Relaxed surfaces of CaCu3Rh4O12 (Im-3)

Miller indices refer to the conventional cell with roughly a = 7.4 Å. A slab's termination, or an adsorbate's site, needn't be the most stable one. Unless it was free, the lattice is the bulk crystal's, which may come from another functional.

A (100) slab (2 Ca, 6 Cu, 24 O and 8 Rh atoms, net moment 2.7 μB), relaxed in RPBE with the first 18 atoms held:
40
Lattice="7.5379 0 0 0 7.5379 0 0 0 21.2972" pbc="T T F"
O 3.769 2.508 8.962
O 3.769 5.03 8.962
Rh 1.884 1.884 9.394
Rh 5.653 1.884 9.394
Rh 1.884 5.653 9.394
Rh 5.653 5.653 9.394
O 0 1.261 9.827
O 0 6.277 9.827
O 1.452 3.769 10.018
O 6.086 3.769 10.018
Cu 0 0 11.279
Cu 3.769 0 11.279
O 2.508 1.452 11.279
O 5.03 1.452 11.279
Cu 0 3.769 11.279
Ca 3.769 3.769 11.279
O 2.508 6.086 11.279
O 5.03 6.086 11.279
O 1.485 2.464 7.472
O 1.485 5.073 7.472
O 6.343 2.303 7.593
Cu 0.035 3.769 7.569
O 6.343 5.235 7.593
Ca 7.48 0 7.689
Cu 3.738 0 7.769
Cu 2.946 3.769 7.751
O 2.088 0 8.572
O 5.371 0 8.608
O 7.531 1.371 12.608
O 7.531 6.167 12.608
O 1.434 3.769 12.681
O 6.09 3.769 12.675
Rh 1.931 1.768 13.13
Rh 5.591 1.772 13.124
Rh 1.931 5.77 13.13
Rh 5.591 5.766 13.124
O 3.762 2.329 13.61
O 3.762 5.209 13.61
O 5.401 0 13.847
O 2.116 0 13.854

A (100) slab (2 Ca, 6 Cu, 24 O and 8 Rh atoms, net moment 2.8 μB), relaxed in RPBE with the first 20 atoms held:
40
Lattice="7.5379 0 0 0 7.5379 0 0 0 21.2972" pbc="T T F"
O 1.485 2.464 6.222
O 1.485 5.073 6.222
O 6.343 2.303 6.343
Cu 0.035 3.769 6.319
O 6.343 5.235 6.343
Ca 7.48 0 6.439
Cu 3.738 0 6.519
Cu 2.946 3.769 6.501
O 2.088 0 7.322
O 5.371 0 7.358
O 3.769 2.508 7.712
O 3.769 5.03 7.712
Rh 1.884 1.884 8.144
Rh 5.653 1.884 8.144
Rh 1.884 5.653 8.144
Rh 5.653 5.653 8.144
O 0 1.261 8.577
O 0 6.277 8.577
O 1.452 3.769 8.768
O 6.086 3.769 8.768
Cu 3.755 0 9.987
Cu 7.529 0 10.025
O 2.541 1.441 9.991
O 5.014 1.393 10.007
O 2.541 6.096 9.991
O 5.014 6.145 10.007
Ca 3.775 3.769 10.088
Cu 7.533 3.769 10.124
O 7.527 1.371 11.344
O 7.527 6.167 11.344
O 6.065 3.769 11.446
O 1.44 3.769 11.462
Rh 1.933 1.759 11.856
Rh 5.579 1.76 11.86
Rh 1.933 5.779 11.856
Rh 5.579 5.778 11.86
O 3.758 2.327 12.336
O 3.758 5.21 12.336
O 2.118 0 12.581
O 5.4 0 12.594

A (100) slab (2 Ca, 6 Cu, 24 O and 8 Rh atoms, net moment 2.5 μB), relaxed in RPBE with the first 20 atoms held:
40
Lattice="7.5379 0 0 0 7.5379 0 0 0 21.2972" pbc="T T F"
O 2.116 0 6.193
O 5.401 0 6.201
O 3.762 2.329 6.437
O 3.762 5.209 6.437
Rh 1.931 1.768 6.917
Rh 5.591 1.772 6.923
Rh 1.931 5.77 6.917
Rh 5.591 5.766 6.923
O 7.531 1.371 7.439
O 1.434 3.769 7.366
O 6.09 3.769 7.372
O 7.531 6.167 7.439
Cu 0 0 8.768
Cu 3.769 0 8.768
O 2.508 1.452 8.768
O 5.03 1.452 8.768
Cu 0 3.769 8.768
Ca 3.769 3.769 8.768
O 2.508 6.086 8.768
O 5.03 6.086 8.768
O 1.549 3.769 9.922
O 5.995 3.769 9.957
O 7.536 1.286 10.217
O 7.536 6.252 10.217
Rh 1.809 1.887 10.654
Rh 5.764 1.948 10.731
Rh 5.764 5.59 10.731
Rh 1.809 5.651 10.654
O 3.801 2.271 11.389
O 3.801 5.267 11.389
O 1.97 0 11.501
O 5.547 0 11.516
Cu 3.762 0 11.795
Cu 2.963 3.769 12.278
Ca 7.503 0 12.547
O 6.409 2.34 12.535
O 6.409 5.198 12.535
O 1.484 2.473 12.573
Cu 0.083 3.769 12.556
O 1.484 5.064 12.573

A (100) slab with H added as an adsorbate (2 Ca, 6 Cu, 1 H, 24 O and 8 Rh atoms, net moment 2 μB), relaxed in RPBE with the first 20 atoms held:
41
Lattice="7.5379 0 0 0 7.5379 0 0 0 21.2972" pbc="T T F"
O 1.485 2.464 6.222
O 1.485 5.073 6.222
O 6.343 2.303 6.343
Cu 0.035 3.769 6.319
O 6.343 5.235 6.343
Ca 7.48 0 6.439
Cu 3.738 0 6.519
Cu 2.946 3.769 6.501
O 2.088 0 7.322
O 5.371 0 7.358
O 3.769 2.508 7.712
O 3.769 5.03 7.712
Rh 1.884 1.884 8.144
Rh 5.653 1.884 8.144
Rh 1.884 5.653 8.144
Rh 5.653 5.653 8.144
O 0 1.261 8.577
O 0 6.277 8.577
O 1.452 3.769 8.768
O 6.086 3.769 8.768
Cu 3.781 0.076 10.014
O 2.502 1.466 10.03
Ca 3.748 3.739 9.967
O 2.631 6.083 9.979
O 5.234 6.416 9.989
Cu 7.523 7.521 9.99
O 4.936 1.581 10.051
Cu 7.534 3.777 10.116
O 7.517 1.397 11.214
O 0.025 6.156 11.303
O 1.428 3.757 11.471
O 6.095 3.777 11.46
Rh 1.941 5.772 11.828
Rh 5.597 5.756 11.833
Rh 5.694 1.747 11.892
Rh 1.81 1.751 11.891
O 3.777 5.114 12.275
O 3.752 2.295 12.581
O 2.117 7.521 12.566
O 5.418 7.52 12.581
H 3.755 3.279 12.689

A (100) slab with H added as an adsorbate (2 Ca, 6 Cu, 1 H, 24 O and 8 Rh atoms, net moment 1.8 μB), relaxed in RPBE with the first 20 atoms held:
41
Lattice="7.5379 0 0 0 7.5379 0 0 0 21.2972" pbc="T T F"
O 2.116 0 6.193
O 5.401 0 6.201
O 3.762 2.329 6.437
O 3.762 5.209 6.437
Rh 1.931 1.768 6.917
Rh 5.591 1.772 6.923
Rh 1.931 5.77 6.917
Rh 5.591 5.766 6.923
O 7.531 1.371 7.439
O 1.434 3.769 7.366
O 6.09 3.769 7.372
O 7.531 6.167 7.439
Cu 0 0 8.768
Cu 3.769 0 8.768
O 2.508 1.452 8.768
O 5.03 1.452 8.768
Cu 0 3.769 8.768
Ca 3.769 3.769 8.768
O 2.508 6.086 8.768
O 5.03 6.086 8.768
O 1.546 3.768 9.92
O 5.99 3.775 9.945
O 7.536 1.286 10.217
O 7.532 6.272 10.229
Rh 1.817 1.886 10.642
Rh 5.754 1.95 10.718
Rh 1.796 5.644 10.668
Rh 5.732 5.622 10.663
O 3.797 2.254 11.396
O 3.798 5.282 11.403
O 1.979 7.528 11.494
O 5.559 7.537 11.505
Cu 3.771 0.018 11.77
Cu 2.965 3.754 12.278
Ca 7.532 0.235 12.516
O 6.361 2.339 12.581
O 1.448 2.42 12.576
Cu 0.091 3.708 12.582
O 1.456 5.044 12.573
O 6.326 5.139 12.622
H 5.506 4.741 12.976

A (100) slab with O added as an adsorbate (2 Ca, 6 Cu, 25 O and 8 Rh atoms, net moment 1.6 μB), relaxed in RPBE with the first 20 atoms held:
41
Lattice="7.5379 0 0 0 7.5379 0 0 0 21.2972" pbc="T T F"
O 1.485 2.464 6.222
O 1.485 5.073 6.222
O 6.343 2.303 6.343
Cu 0.035 3.769 6.319
O 6.343 5.235 6.343
Ca 7.48 0 6.439
Cu 3.738 0 6.519
Cu 2.946 3.769 6.501
O 2.088 0 7.322
O 5.371 0 7.358
O 3.769 2.508 7.712
O 3.769 5.03 7.712
Rh 1.884 1.884 8.144
Rh 5.653 1.884 8.144
Rh 1.884 5.653 8.144
Rh 5.653 5.653 8.144
O 0 1.261 8.577
O 0 6.277 8.577
O 1.452 3.769 8.768
O 6.086 3.769 8.768
O 2.242 1.072 9.974
O 4.841 1.504 9.974
O 2.621 5.976 9.997
O 5.145 6.215 10.036
Cu 3.756 7.482 9.994
Cu 7.522 7.529 10.029
Cu 7.527 3.775 10.101
Ca 3.849 3.866 10.125
O 0.047 6.12 11.296
O 7.459 1.346 11.352
O 1.414 3.729 11.429
O 6.024 3.744 11.366
Rh 1.92 1.79 11.811
Rh 5.527 1.759 11.806
Rh 1.954 5.836 11.871
Rh 5.665 5.731 12.056
O 3.713 2.371 12.263
O 3.731 5.185 12.338
O 2.107 0.038 12.573
O 5.258 0.067 12.577
O 6.276 5.335 13.667

A (100) slab with CO added as an adsorbate (1 C, 2 Ca, 6 Cu, 25 O and 8 Rh atoms, net moment 2.4 μB), relaxed in RPBE with the first 20 atoms held:
42
Lattice="7.5379 0 0 0 7.5379 0 0 0 21.2972" pbc="T T F"
O 1.485 2.464 6.222
O 1.485 5.073 6.222
O 6.343 2.303 6.343
Cu 0.035 3.769 6.319
O 6.343 5.235 6.343
Ca 7.48 0 6.439
Cu 3.738 0 6.519
Cu 2.946 3.769 6.501
O 2.088 0 7.322
O 5.371 0 7.358
O 3.769 2.508 7.712
O 3.769 5.03 7.712
Rh 1.884 1.884 8.144
Rh 5.653 1.884 8.144
Rh 1.884 5.653 8.144
Rh 5.653 5.653 8.144
O 0 1.261 8.577
O 0 6.277 8.577
O 1.452 3.769 8.768
O 6.086 3.769 8.768
Cu 0.008 0.009 10.028
Cu 3.743 0.044 9.999
O 2.335 1.278 10.048
O 4.867 1.558 10.005
O 2.654 6.023 9.971
O 5.249 6.45 9.974
Ca 3.683 3.679 10.122
Cu 7.534 3.767 10.098
O 7.462 1.399 11.323
O 0.037 6.182 11.345
O 1.487 3.787 11.361
O 6.095 3.803 11.43
Rh 5.583 5.746 11.804
Rh 1.967 5.788 11.816
Rh 5.542 1.713 11.86
Rh 1.848 1.797 12.017
O 3.785 5.182 12.272
O 3.796 2.359 12.383
O 2.178 7.466 12.63
O 5.389 7.506 12.572
C 1.418 2.251 13.779
O 1.158 2.556 14.856

A (100) slab with CO added as an adsorbate (1 C, 2 Ca, 6 Cu, 25 O and 8 Rh atoms, net moment 2.6 μB), relaxed in RPBE with the first 20 atoms held:
42
Lattice="7.5379 0 0 0 7.5379 0 0 0 21.2972" pbc="T T F"
O 1.485 2.464 6.222
O 1.485 5.073 6.222
O 6.343 2.303 6.343
Cu 0.035 3.769 6.319
O 6.343 5.235 6.343
Ca 7.48 0 6.439
Cu 3.738 0 6.519
Cu 2.946 3.769 6.501
O 2.088 0 7.322
O 5.371 0 7.358
O 3.769 2.508 7.712
O 3.769 5.03 7.712
Rh 1.884 1.884 8.144
Rh 5.653 1.884 8.144
Rh 1.884 5.653 8.144
Rh 5.653 5.653 8.144
O 0 1.261 8.577
O 0 6.277 8.577
O 1.452 3.769 8.768
O 6.086 3.769 8.768
Cu 7.532 7.537 9.948
Cu 3.75 0 10.048
O 2.522 1.464 10.029
O 4.974 1.467 10.05
Ca 3.782 3.769 10.011
O 2.522 6.073 10.029
O 4.975 6.072 10.049
Cu 7.529 3.769 10.087
O 7.523 1.383 11.196
O 7.524 6.146 11.19
O 1.346 3.767 11.472
O 6.156 3.767 11.465
Rh 1.758 1.763 11.898
Rh 5.753 1.762 11.899
Rh 1.758 5.771 11.897
Rh 5.754 5.774 11.898
O 3.748 2.62 12.391
O 3.749 4.913 12.38
O 2.074 7.536 12.589
O 5.444 7.537 12.598
C 3.758 3.77 13.16
O 3.783 3.776 14.37

A (100) slab (2 Ca, 6 Cu, 24 O and 8 Rh atoms, net moment 2.3 μB), relaxed in RPBE with the first 20 atoms held:
40
Lattice="7.5379 0 0 0 7.5379 0 0 0 21.2972" pbc="T T F"
O 1.485 2.464 6.222
O 1.485 5.073 6.222
O 6.343 2.303 6.343
Cu 0.035 3.769 6.319
O 6.343 5.235 6.343
Ca 7.48 0 6.439
Cu 3.738 0 6.519
Cu 2.946 3.769 6.501
O 2.088 0 7.322
O 5.371 0 7.358
O 3.769 2.508 7.712
O 3.769 5.03 7.712
Rh 1.884 1.884 8.144
Rh 5.653 1.884 8.144
Rh 1.884 5.653 8.144
Rh 5.653 5.653 8.144
O 0 1.261 8.577
O 0 6.277 8.577
O 1.452 3.769 8.768
O 6.086 3.769 8.768
Cu 3.744 0.002 9.971
Cu 7.532 0 10.027
O 2.219 1.085 9.975
O 4.819 1.565 9.988
O 2.669 5.978 9.977
O 5.26 6.44 9.978
Ca 3.777 3.771 10.058
Cu 7.53 3.771 10.109
O 7.473 1.375 11.344
O 0.026 6.166 11.346
O 1.446 3.749 11.426
O 6.059 3.798 11.419
Rh 5.546 1.746 11.834
Rh 1.934 1.781 11.831
Rh 1.955 5.798 11.833
Rh 5.573 5.766 11.83
O 3.733 2.334 12.312
O 3.772 5.21 12.304
O 2.129 0.01 12.563
O 5.367 7.536 12.564

A (100) slab with C added as an adsorbate (1 C, 2 Ca, 6 Cu, 24 O and 8 Rh atoms, net moment 2.3 μB), relaxed in RPBE with the first 20 atoms held:
41
Lattice="7.5379 0 0 0 7.5379 0 0 0 21.2972" pbc="T T F"
O 1.485 2.464 6.222
O 1.485 5.073 6.222
O 6.343 2.303 6.343
Cu 0.035 3.769 6.319
O 6.343 5.235 6.343
Ca 7.48 0 6.439
Cu 3.738 0 6.519
Cu 2.946 3.769 6.501
O 2.088 0 7.322
O 5.371 0 7.358
O 3.769 2.508 7.712
O 3.769 5.03 7.712
Rh 1.884 1.884 8.144
Rh 5.653 1.884 8.144
Rh 1.884 5.653 8.144
Rh 5.653 5.653 8.144
O 0 1.261 8.577
O 0 6.277 8.577
O 1.452 3.769 8.768
O 6.086 3.769 8.768
Cu 0.019 0.025 10.045
Cu 3.725 0.062 9.987
O 2.344 1.32 9.982
O 4.87 1.554 10.012
O 2.638 6.039 9.973
O 5.231 6.447 9.98
Cu 7.527 3.764 10.109
Ca 3.647 3.645 10.17
O 7.462 1.452 11.315
O 1.492 3.808 11.383
O 6.082 3.817 11.427
O 0.04 6.196 11.366
Rh 1.969 5.805 11.834
Rh 5.586 5.758 11.81
Rh 5.536 1.709 11.875
Rh 1.766 1.872 12.267
O 3.787 5.195 12.271
O 3.786 2.392 12.365
O 5.404 7.51 12.583
O 2.192 7.455 12.686
C 1.262 2.224 13.807

A (100) slab with C added as an adsorbate (1 C, 2 Ca, 6 Cu, 24 O and 8 Rh atoms, net moment 0.3 μB), relaxed in RPBE with the first 20 atoms held:
41
Lattice="7.5379 0 0 0 7.5379 0 0 0 21.2972" pbc="T T F"
O 1.485 2.464 6.222
O 1.485 5.073 6.222
O 6.343 2.303 6.343
Cu 0.035 3.769 6.319
O 6.343 5.235 6.343
Ca 7.48 0 6.439
Cu 3.738 0 6.519
Cu 2.946 3.769 6.501
O 2.088 0 7.322
O 5.371 0 7.358
O 3.769 2.508 7.712
O 3.769 5.03 7.712
Rh 1.884 1.884 8.144
Rh 5.653 1.884 8.144
Rh 1.884 5.653 8.144
Rh 5.653 5.653 8.144
O 0 1.261 8.577
O 0 6.277 8.577
O 1.452 3.769 8.768
O 6.086 3.769 8.768
Ca 3.754 3.746 9.803
Cu 3.783 0.051 9.958
O 2.491 1.447 10.026
O 4.93 1.577 10.046
Cu 7.535 3.792 10.038
O 2.626 6.073 9.964
O 5.255 6.384 9.985
Cu 7.525 7.492 10.053
O 7.512 1.218 11.53
O 1.224 3.756 11.534
O 6.297 3.758 11.529
O 0.027 6.218 11.543
Rh 1.959 5.524 11.781
Rh 5.56 5.518 11.77
Rh 1.734 1.928 11.856
Rh 5.758 1.93 11.851
O 3.771 4.781 12.103
O 2.578 7.511 12.649
O 4.91 7.516 12.641
C 3.743 0.536 12.7
O 3.739 1.863 12.719

A (211) slab (4 Ca, 12 Cu, 48 O and 16 Rh atoms, net moment 5.8 μB), relaxed in r2SCAN with the first 32 atoms held:
80
Lattice="6.3974 0 0 0 10.4469 0 0 0 27.7912" pbc="T T F"
O 2.745 8.823 11.667
O 4.359 4.474 12.039
O 2.039 6.097 11.967
Rh 1.066 2.612 12.105
Cu 4.265 2.612 12.105
Rh 1.066 7.835 12.105
Cu 4.265 7.835 12.105
O 4.171 0.75 12.171
O 0.094 9.573 12.243
O 5.785 6.847 12.543
O 0.612 4.35 12.976
O 2.745 2.497 13.18
O 0.094 1.623 13.541
Ca 2.132 0 13.613
Rh 5.331 0 13.613
Cu 2.132 5.223 13.613
Rh 5.331 5.223 13.613
O 4.171 8.823 13.684
O 1.52 7.95 14.046
O 3.653 6.097 14.25
O 4.877 3.6 14.683
O 4.171 0.873 14.983
Cu 0 2.612 15.121
Rh 3.199 2.612 15.121
Cu 0 7.835 15.121
Rh 3.199 7.835 15.121
O 0.094 9.697 15.054
O 6.304 5.973 15.187
O 2.226 4.35 15.258
O 1.52 1.623 15.559
O 2.745 9.573 15.992
O 4.877 7.72 16.196
O 2.037 1.452 7.491
O 6.065 8.99 7.612
Rh 0.882 0.001 7.746
Ca 4.058 10.354 7.868
O 3.647 7.882 8.015
O 0.49 3.491 8.531
O 5.96 0.877 8.929
Cu 2.016 2.584 8.999
O 2.218 9.603 9.027
Cu 2.163 7.733 9.093
Rh 5.219 7.959 9.066
Rh 5.323 2.736 9.216
O 2.121 5.909 9.194
O 4.578 4.529 9.323
O 3.582 1.673 9.461
O 0.599 7.652 10.126
O 4.848 9.456 10.227
Rh 3.253 5.237 10.539
Ca 0.131 5.292 10.518
O 4.413 6.844 10.526
Rh 3.14 0.011 10.607
Cu 6.322 0.028 10.626
O 1.971 3.634 10.589
O 1.466 0.985 11.017
O 5.751 2.508 11.07
Ca 4.311 5.212 16.476
Rh 1.11 5.275 16.648
O 2.397 6.792 16.622
Cu 4.237 10.439 16.65
Rh 1.051 0.055 16.723
O 6.244 3.669 16.667
O 3.66 2.53 17.061
O 5.767 0.846 17.351
O 0.737 8.89 17.842
O 2.407 4.472 17.929
Rh 5.434 7.934 18.05
Cu 2.119 2.624 18.105
Rh 5.4 2.624 18.062
O 0.004 6.166 18.061
Cu 2.4 8.049 18.114
O 2 0.807 18.152
O 4.2 9.401 18.166
O 3.837 7.082 18.954
O 0.603 2.846 19.147
O 4.821 4.288 19.164
Cu 0.175 4.794 19.492
Rh 3.212 5.363 19.474
O 1.676 5.275 20.392

A (310) slab (5 Ca, 15 Cu, 60 O and 20 Rh atoms, net moment 6.8 μB), relaxed in r2SCAN with the first 38 atoms held:
100
Lattice="7.387 0 0 -3.6935 11.6799 0 0 0 27.422" pbc="T T F"
O 2.458 1.61 11.578
O 4.929 1.61 11.578
Rh 1.847 3.504 11.736
Rh 5.54 3.504 11.736
Cu 0 9.344 11.736
Ca 3.694 9.344 11.736
O -1.235 5.398 11.894
O 1.235 5.398 11.894
O -1.398 10.516 12.127
O 1.398 10.516 12.127
O 0 2.885 12.174
O 3.694 6.775 12.182
Cu 0 1.168 12.904
Cu 3.694 1.168 12.904
Rh -1.847 7.008 12.904
Rh 1.847 7.008 12.904
O 0 7.241 13.626
O 3.694 11.131 13.634
O 2.296 3.5 13.681
O 5.091 3.5 13.681
O -2.458 8.618 13.914
O 2.458 8.618 13.914
Ca 0 4.672 14.072
Cu 3.694 4.672 14.072
Rh -1.847 10.512 14.072
Rh 1.847 10.512 14.072
O 2.458 0.726 14.23
O 4.929 0.726 14.23
O 0 2.103 14.518
O 2.296 5.844 14.463
O 5.091 5.844 14.463
O 0 9.893 14.51
Rh 1.847 2.336 15.24
Rh 5.54 2.336 15.24
Cu 0 8.176 15.24
Cu 3.694 8.176 15.24
O 3.694 2.569 15.962
O 0 6.459 15.97
O 0 4.644 7.614
Rh 1.698 4.819 8.389
Rh 5.689 4.819 8.389
O 3.694 5.052 8.791
O 0 8.736 8.845
O 1.429 1.098 9.052
O 5.958 1.098 9.052
Cu 0 2.209 9.412
O -1.335 6.345 9.477
O 1.335 6.345 9.477
Rh -1.746 8.287 9.452
Rh 1.746 8.287 9.452
Ca 3.694 2.23 9.564
O -2.397 10.073 9.603
O 2.397 10.073 9.603
O 1.457 3.414 9.728
O 5.93 3.414 9.728
O 3.694 7.645 9.726
O 0 11.603 9.755
Cu 3.694 5.911 10.497
Rh -1.826 11.644 10.515
Rh 1.826 11.644 10.515
Cu 0 5.894 10.652
O 3.694 4.124 11.174
O 0 0.205 11.278
O -1.396 8.205 11.366
O 1.396 8.205 11.366
O -2.314 10.476 16.011
O 2.314 10.476 16.011
O -1.252 3.966 16.27
O 1.252 3.966 16.27
Ca 0 11.655 16.292
Rh -1.837 5.854 16.443
Rh 1.837 5.854 16.443
Cu 3.694 11.655 16.371
O -2.437 7.72 16.541
O 2.437 7.72 16.541
O 1.449 1.105 16.799
O 5.938 1.105 16.799
O 0 9.237 16.829
O 3.694 5.266 17.064
Cu 3.694 3.506 17.64
Cu 0 3.601 17.619
Rh -1.868 9.283 17.584
Rh 1.868 9.283 17.584
O -1.412 5.93 18.323
O 1.412 5.93 18.323
O 3.694 9.173 18.451
O 3.694 1.888 18.551
Rh 1.785 1.353 18.688
Rh 5.602 1.353 18.688
O 1.39 3.175 18.745
O 5.997 3.175 18.745
Ca 3.694 6.925 18.66
Cu 0 7.058 18.724
O -1.568 10.921 18.907
O 1.568 10.921 18.907
O -1.264 8.326 19.223
O 1.264 8.326 19.223
Cu 3.694 10.832 19.177
O 0 0.941 19.417
Cu 0 9.831 19.432

A (111) slab (5 Ca, 15 Cu, 60 O and 20 Rh atoms, net moment 10.8 μB), relaxed in r2SCAN with the first 43 atoms held:
100
Lattice="10.4469 0 0 5.2234 9.0472 0 0 0 26.7485" pbc="T T F"
O 11.32 3.653 11.163
O 7.95 6.464 11.163
O 12.07 7.977 11.163
O 5.973 1.574 11.681
O 3.6 3.087 11.681
O 6.097 4.386 11.681
Cu 2.612 1.508 11.775
Cu 7.835 1.508 11.775
Cu 5.223 6.031 11.775
Ca 10.447 6.031 11.775
O 9.697 1.442 11.869
O 14.797 7.677 11.869
O 6.847 8.976 11.869
O 8.823 4.086 12.387
O 12.944 5.599 12.387
O 9.573 8.41 12.387
Rh 5.223 3.016 12.841
Rh 10.447 3.016 12.841
Rh 7.835 7.539 12.841
Rh 13.059 7.539 12.841
O 7.95 0.433 13.295
O 1.623 1.946 13.295
O 6.097 6.668 13.295
O 11.197 4.59 13.814
O 8.823 6.103 13.814
O 11.32 7.402 13.814
Ca 0 0 13.907
Cu 5.223 0 13.907
Cu 2.612 4.524 13.907
Cu 7.835 4.524 13.907
O 4.35 1.646 14.001
O 6.847 2.944 14.001
O 4.474 4.457 14.001
O 9.573 2.379 14.52
O 14.047 7.101 14.52
O 7.72 8.614 14.52
Rh 2.612 1.508 14.974
Rh 7.835 1.508 14.974
Rh 5.223 6.031 14.974
Rh 10.447 6.031 14.974
O 6.097 0.637 15.428
O 2.727 3.449 15.428
O 6.847 4.962 15.428
Ca 0 0 7.859
O 9.36 2.304 8.095
O 14.218 6.954 8.095
O 7.763 8.836 8.095
Rh 7.779 1.489 8.689
Rh 2.623 1.566 8.689
Rh 5.268 5.993 8.689
O 6.012 0.86 9.018
O 2.962 3.411 9.018
O 6.696 4.776 9.018
O 11.226 1.427 9.486
O 6.069 7.659 9.486
O 14.045 9.009 9.486
Cu 10.311 3.047 9.606
Cu 13.1 7.406 9.606
Cu 7.93 7.642 9.606
O 9.434 4.647 9.726
O 12.152 5.847 9.726
O 9.754 7.601 9.726
Ca 5.223 3.016 9.893
O 3.653 1.084 10.311
O 7.682 2.622 10.311
O 4.335 5.341 10.311
Rh 0 0 10.723
Rh 5.228 -0.001 10.671
Rh 2.609 4.52 10.671
Rh 7.833 4.528 10.671
Ca 5.223 3.016 15.817
O 8.869 0.059 15.906
O 0.84 1.337 15.906
O 5.961 7.651 15.906
Cu 10.464 2.98 16.06
Cu 7.796 7.542 16.06
Cu 13.08 7.572 16.06
O 9.625 4.654 16.174
O 12.051 6.008 16.174
O 9.665 7.432 16.174
O 3.67 1.18 16.659
O 7.591 2.588 16.659
O 4.41 5.279 16.659
Rh 12.992 4.513 17.024
Rh 7.859 4.587 17.024
Rh 10.489 8.995 17.024
Rh 0 0 17.258
O 11.487 3.392 17.544
O 7.641 6.45 17.544
O 12.212 8.252 17.544
Cu 7.703 1.14 17.977
Cu 2.359 1.806 17.977
Cu 5.608 6.101 17.977
O 1.577 0.193 18.193
O 9.491 1.269 18.193
O 4.602 7.585 18.193
O 5.844 1.281 18.414
O 3.411 3.346 18.414
O 6.416 4.42 18.414
Rh 5.223 3.016 18.743
